Relaxed structures from a DFT study of the reaction O-WF5* + NH3 → O-WF4(NH2)* + HF (co-reactant's ligand exchange; following O-H* + WF6 → O-WF5* + HF; the grafted W is bonded to one O of the surface) on α-cristobalite SiO2(101) with 4.9 single silanols per nm²

They can include metastable forms and reference structures, such as a clean host or a free molecule. Learned potentials proposed many of the starting structures, and made any amorphous part.

A slab (F4H17NO64Si32W), relaxed in r2SCAN+rVV10 with the first 40 atoms held:
119
Lattice="12.8567 0 0 -2.0524 12.6918 0 0 0 25" pbc="T T F"
H 7.08 2.814 6
H 3.353 5.987 6
H -0.375 9.16 6
H 8.755 12.333 6
H 1.73 0.184 6.474
H 10.859 3.357 6.474
H 7.132 6.53 6.474
H 3.405 9.703 6.474
O 5.86 1.102 7.332
O 2.133 4.275 7.332
O 11.262 7.448 7.332
O 7.535 10.621 7.332
Si 6.589 2.542 7.355
Si 2.862 5.715 7.355
Si -0.866 8.888 7.355
Si 8.264 12.061 7.355
Si 2.254 0.294 7.843
O 9.266 0.518 7.774
Si 11.383 3.467 7.843
O 5.539 3.691 7.774
Si 7.656 6.64 7.843
O 1.812 6.864 7.774
Si 3.929 9.813 7.843
O 10.942 10.037 7.774
O 0 2.816 7.898
O 9.129 5.989 7.898
O 5.402 9.162 7.898
O 1.675 12.335 7.898
Si 5.232 0.017 8.345
O 2.383 1.84 8.29
Si 1.505 3.19 8.345
O 11.512 5.013 8.29
Si 10.634 6.363 8.345
O 7.785 8.186 8.29
Si 6.907 9.536 8.345
O 4.058 11.358 8.29
O 7.806 2.577 8.414
O 4.078 5.75 8.414
O 0.351 8.923 8.414
O 9.48 12.096 8.414
Si 9.108 1.722 8.844
O 10.409 2.676 8.864
Si 5.377 4.892 8.857
O 6.679 5.847 8.863
Si 1.647 8.065 8.857
O 2.954 9.017 8.865
Si 10.776 11.238 8.851
O -0.773 12.189 8.865
O 5.285 0.635 9.833
O 1.545 3.819 9.831
O 10.663 7.011 9.819
O 6.91 10.152 9.839
O 8.925 1.147 10.341
O 10.539 10.676 10.344
O 5.195 4.316 10.358
O 1.421 7.518 10.359
O 0.126 2.12 11.231
O 9.2 5.345 11.214
O 1.791 11.628 11.228
Si 4.606 0.359 11.264
Si 0.896 3.545 11.278
Si 9.999 6.754 11.26
O 5.52 8.483 11.33
Si 6.297 9.898 11.308
O 3.574 1.554 11.585
O -0.134 4.735 11.63
O 8.989 7.959 11.614
O 5.276 11.112 11.661
Si 9.442 1.38 11.856
Si 5.675 4.5 11.897
Si 1.927 7.674 11.892
Si 11.072 10.841 11.863
O 3.4 7.043 12.031
O -0.313 10.2 11.984
O 10.896 0.734 12.09
O 7.159 3.9 12.121
O 9.564 2.942 12.23
O 5.765 6.053 12.316
O 2.041 9.226 12.344
O -1.638 12.399 12.28
O 5.764 0.393 12.408
Si 12.443 1.089 12.366
O 2.056 3.538 12.41
Si 8.701 4.304 12.357
O 11.166 6.742 12.377
Si 4.918 7.429 12.417
O 7.475 9.954 12.409
Si 1.204 10.605 12.35
Si 3.378 2.667 12.748
Si 5.085 12.3 12.722
O 8.375 0.624 12.81
O 4.648 3.662 12.832
Si -0.38 5.876 12.757
O 0.897 6.863 12.841
Si 8.78 9.069 12.78
O 10.058 10.06 12.846
O -0.233 1.785 13.829
O 8.92 4.985 13.819
O 1.313 11.394 13.768
O 4.927 8.06 13.898
H 3.216 0.923 14.132
H 0.63 1.688 14.246
O 3.136 1.888 14.161
H 9.822 4.947 14.169
O -0.756 5.172 14.176
O 8.473 8.356 14.2
O 4.917 11.652 14.222
H 8.734 7.437 14.318
H -0.375 4.308 14.361
H 5.735 8.237 14.387
H 1.781 10.957 14.499
H 5.514 1.006 15.027
F 3.013 10.377 15.611
N 5.621 0.443 15.862
W 4.53 11.453 16.006
F 5.357 9.783 16.261
F 6.163 12.155 16.529
H 5.13 0.862 16.641
F 3.934 11.549 17.756
